Relaxed point defects in DyH2I (R-3m)

Each is one defect in a periodic cell, named by the atoms that it adds and removes. Nearby atoms may have rearranged, and its site needn't be the most stable one. Unless it was free, the lattice is the bulk crystal's, which may come from another functional.

Dy in place of one H atom (Dy15H27I14, charge -4), relaxed in r2SCAN+rVV10:
56
Lattice="-9.586 -3.3207 0 -7.6688 6.6414 0 -1.9172 -1.1069 -11.0043" pbc="T T T"
I -9.571 2.929 -9.588
I -9.503 -3.404 -9.367
I -3.887 -0.077 -9.426
I -11.536 -0.076 -9.263
I -15.318 -0.031 -9.251
I -7.596 -0.118 -9.235
I -13.463 3.258 -9.197
Dy -9.603 5.011 -7.614
H -11.46 -2.036 -7.307
H -11.524 4.282 -7.172
Dy -11.516 2.141 -7.104
Dy -7.662 2.138 -7.129
H -7.651 4.323 -7.055
Dy -13.431 -1.075 -6.964
Dy -9.552 -1.119 -6.987
Dy -5.599 -1.113 -6.985
H -9.558 1.068 -7.047
H -5.719 1.094 -7.04
Dy -15.436 2.198 -7.017
H -7.595 -2.211 -6.931
H -13.478 1.152 -6.862
H -9.607 3.197 -6.323
H -11.475 0.083 -6.18
H -7.57 0.036 -6.125
H -13.393 3.359 -6.075
H -5.808 3.355 -6.125
H -9.368 -3.06 -5.807
Dy -1.935 0.005 -5.753
H -4.071 0.239 -5.834
H -13.464 -0.656 -4.882
H -9.52 -0.693 -4.89
H -11.538 2.238 -4.87
H -7.735 2.242 -4.914
H -5.788 -1.126 -4.737
H -15.324 2.202 -4.746
H -5.786 1.166 -4.112
H -7.675 -2.176 -3.992
Dy -11.5 0.036 -4.04
H -9.617 1.249 -3.996
Dy -9.586 3.433 -3.996
H -11.511 -2.362 -3.92
Dy -7.706 0.067 -3.94
H -13.43 1.207 -3.868
Dy -13.4 3.342 -3.862
Dy -5.697 3.391 -3.89
H -11.563 4.42 -3.869
H -7.637 4.417 -3.918
Dy -3.992 -0.098 -3.675
Dy -9.462 -3.42 -3.635
I -7.658 2.217 -1.783
I -9.619 -1.048 -1.721
I -11.48 2.23 -1.698
I -3.83 2.245 -1.725
I -5.882 -1.141 -1.608
I -15.248 2.159 -1.578
I -9.611 5.458 -1.598

Dy in place of one H atom (Dy15H27I14, charge +3, atomic moments summing to 0.6 μB), loosely relaxed in r2SCAN+rVV10:
56
Lattice="-9.586 -3.3207 0 -7.6688 6.6414 0 -1.9172 -1.1069 -11.0043" pbc="T T T"
Dy -11.496 4.527 -10.266
I -9.616 -3.298 -9.202
I -15.319 0.03 -9.163
I -7.624 -0.036 -9.21
I -11.46 0.067 -9.197
I -3.808 0.399 -9.184
I -9.326 3.143 -9.243
I -13.671 3.155 -9.247
Dy -9.58 -1.095 -7.032
Dy -5.798 -1.09 -7.012
Dy -7.56 2.135 -6.971
Dy -15.446 2.175 -6.961
Dy -11.487 2.17 -7.013
Dy -9.539 5.577 -7.011
H -7.655 -2.242 -6.858
Dy -13.389 -0.935 -6.939
H -7.701 4.375 -6.862
H -11.525 -2.179 -6.823
H -9.539 1.142 -6.844
H -5.648 1.11 -6.814
H -13.434 1.214 -6.827
H -3.833 -0.255 -6.189
H -13.213 3.448 -6.153
H -9.759 3.426 -6.2
H -9.583 -3.336 -6.134
H -11.504 0.04 -6.089
H -7.636 -0.004 -6.102
H -5.745 3.342 -6.045
H -9.56 5.571 -4.873
H -13.443 -1.139 -4.803
H -9.589 -1.13 -4.839
H -5.804 -1.076 -4.845
H -11.495 2.149 -4.844
H -15.314 2.239 -4.809
H -7.719 2.193 -4.822
H -11.507 4.416 -4.191
H -7.682 4.42 -4.084
H -11.521 -2.235 -4.031
H -7.646 -2.21 -4.034
Dy -3.913 0.036 -3.987
H -9.602 1.039 -4.033
H -13.431 1.076 -4.032
H -5.811 1.128 -4.047
Dy -9.6 3.206 -3.99
Dy -9.528 -3.276 -3.929
Dy -13.405 3.315 -3.889
Dy -11.507 -0.028 -3.838
Dy -7.674 -0.018 -3.845
Dy -5.762 3.33 -3.807
I -9.625 5.47 -2.069
I -9.607 -1.142 -1.686
I -5.731 -1.125 -1.74
I -15.352 2.214 -1.703
I -11.516 2.203 -1.735
I -7.707 2.202 -1.712
I -3.838 2.177 -1.691

Dy in place of one H atom (Dy15H27I14, charge +1, atomic moments summing to 0.7 μB), loosely relaxed in r2SCAN+rVV10:
56
Lattice="-9.586 -3.3207 0 -7.6688 6.6414 0 -1.9172 -1.1069 -11.0043" pbc="T T T"
Dy -11.287 4.536 -10.013
I -3.92 0.528 -9.319
I -13.638 3.162 -9.299
I -9.646 -3.337 -9.23
I -7.595 -0.108 -9.202
I -11.436 0.056 -9.188
I -9.191 2.954 -9.244
I -15.329 0.072 -9.117
Dy -5.709 -1.136 -7.054
Dy -9.613 5.513 -7.104
Dy -9.572 -1.129 -7.027
Dy -15.418 2.211 -6.966
Dy -11.476 2.225 -7.042
H -11.504 -2.212 -6.875
H -7.626 -2.227 -6.901
Dy -13.362 -0.976 -6.942
H -9.537 1.103 -6.862
H -5.644 1.093 -6.864
Dy -7.544 2.114 -6.926
H -13.414 1.187 -6.836
H -7.688 4.391 -6.807
H -3.821 -0.154 -6.193
H -13.297 3.395 -6.152
H -9.722 3.378 -6.182
H -9.521 -3.286 -6.126
H -11.493 -0.013 -6.074
H -7.656 0.007 -6.073
H -5.731 3.318 -6.035
H -5.787 -1.09 -4.856
H -9.593 5.536 -4.881
H -13.445 -1.115 -4.79
H -9.595 -1.114 -4.825
H -15.353 2.221 -4.801
H -11.523 2.176 -4.845
H -7.715 2.23 -4.786
H -11.536 -2.225 -4.055
H -5.809 1.124 -4.057
H -11.535 4.42 -4.102
Dy -9.582 -3.298 -3.954
H -7.672 -2.218 -4.038
Dy -3.897 0.017 -3.997
H -13.454 1.101 -4.027
H -9.615 1.081 -4.048
Dy -9.624 3.282 -3.983
H -7.706 4.433 -4.016
Dy -11.523 -0.006 -3.873
Dy -7.691 -0.011 -3.873
Dy -13.419 3.329 -3.902
Dy -5.778 3.336 -3.832
I -9.651 5.524 -1.932
I -5.763 -1.11 -1.75
I -9.622 -1.127 -1.724
I -15.376 2.225 -1.708
I -11.538 2.212 -1.739
I -7.72 2.208 -1.723
I -3.871 2.204 -1.727

Dy in place of one H atom (Dy15H27I14, charge -1, atomic moments summing to 0.8 μB), relaxed in r2SCAN+rVV10:
56
Lattice="-9.586 -3.3207 0 -7.6688 6.6414 0 -1.9172 -1.1069 -11.0043" pbc="T T T"
I -13.386 -2.188 -10.052
Dy -3.849 -1.554 -9.652
I -9.711 -3.297 -9.204
I -7.518 -0.05 -9.231
I -13.582 3.153 -9.234
I -9.409 3.193 -9.212
I -15.471 0.188 -9.147
I -11.315 0.199 -9.142
Dy -13.402 -1.147 -7.13
Dy -9.565 -1.103 -7.038
H -5.677 1.076 -7.004
Dy -15.416 2.209 -6.951
Dy -11.493 2.23 -6.956
Dy -7.588 2.155 -6.991
H -11.484 -2.198 -6.914
H -7.688 -2.248 -6.917
Dy -5.735 -1.186 -6.921
H -9.505 1.108 -6.874
Dy -9.596 5.48 -6.896
H -13.421 1.085 -6.844
H -7.652 4.363 -6.791
H -3.826 -0.074 -6.16
H -9.57 -3.308 -6.091
H -11.43 0.007 -6.119
H -7.61 0.006 -6.1
H -13.391 3.303 -6.098
H -9.665 3.311 -6.104
H -5.736 3.262 -6.116
H -13.409 -1.146 -4.909
H -9.579 -1.138 -4.858
H -15.41 2.138 -4.789
H -11.534 2.17 -4.782
H -7.679 2.206 -4.819
H -5.728 -1.169 -4.745
H -9.627 5.483 -4.718
H -11.513 -2.282 -4.052
H -7.663 -2.274 -4.07
H -13.45 1.081 -4.06
H -9.607 1.068 -4.092
H -5.777 1.063 -4.123
Dy -11.526 -0.057 -3.959
H -7.725 4.385 -3.954
Dy -9.572 -3.382 -3.915
Dy -3.858 -0.09 -3.939
Dy -7.655 -0.048 -3.933
Dy -13.369 3.311 -3.902
Dy -9.645 3.288 -3.927
Dy -5.781 3.29 -3.945
H -11.515 4.381 -3.801
I -9.544 -1.143 -1.88
I -3.925 2.171 -1.878
I -5.77 -1.143 -1.697
I -11.524 2.089 -1.696
I -15.341 2.157 -1.725
I -7.686 2.166 -1.75
I -9.597 5.504 -1.687

Dy in place of one H atom (Dy15H27I14, charge -3, atomic moments summing to 0.8 μB), loosely relaxed in r2SCAN+rVV10:
56
Lattice="-9.586 -3.3207 0 -7.6688 6.6414 0 -1.9172 -1.1069 -11.0043" pbc="T T T"
I -13.402 -2.207 -10.089
Dy -3.823 -1.547 -9.52
I -13.589 3.163 -9.296
I -9.406 3.165 -9.254
I -9.739 -3.295 -9.223
I -7.525 -0.057 -9.243
I -15.46 0.195 -9.176
I -11.334 0.188 -9.156
Dy -13.412 -1.208 -7.123
H -5.682 1.067 -7.079
H -7.686 -2.261 -7.006
Dy -9.557 -1.106 -7.021
Dy -11.506 2.243 -6.958
Dy -7.582 2.174 -6.972
H -11.475 -2.214 -6.928
Dy -5.738 -1.167 -6.872
H -13.425 1.096 -6.916
H -9.508 1.115 -6.917
Dy -15.406 2.211 -6.946
H -7.646 4.368 -6.934
Dy -9.568 5.478 -6.842
H -9.566 -3.32 -6.088
H -3.83 -0.055 -6.147
H -11.438 -0.013 -6.135
H -7.627 -0.016 -6.115
H -13.396 3.294 -6.102
H -9.638 3.294 -6.109
H -5.744 3.254 -6.124
H -13.408 -1.139 -4.91
H -9.583 -1.132 -4.86
H -15.384 2.16 -4.784
H -11.529 2.177 -4.792
H -7.682 2.222 -4.816
H -5.724 -1.157 -4.73
H -9.632 5.494 -4.685
H -9.606 1.072 -4.072
H -11.527 -2.277 -3.998
H -7.662 -2.273 -3.99
Dy -11.53 -0.055 -3.991
Dy -7.644 -0.059 -3.976
H -13.455 1.079 -4.039
H -5.778 1.061 -4.014
Dy -9.633 3.302 -3.951
Dy -5.794 3.274 -3.973
Dy -9.572 -3.385 -3.932
Dy -3.869 -0.089 -3.935
Dy -13.38 3.306 -3.924
H -7.716 4.393 -3.87
H -11.517 4.383 -3.761
I -9.535 -1.127 -1.886
I -3.924 2.189 -1.874
I -5.769 -1.147 -1.682
I -11.516 2.089 -1.693
I -15.338 2.169 -1.706
I -7.685 2.16 -1.729
I -9.601 5.52 -1.632
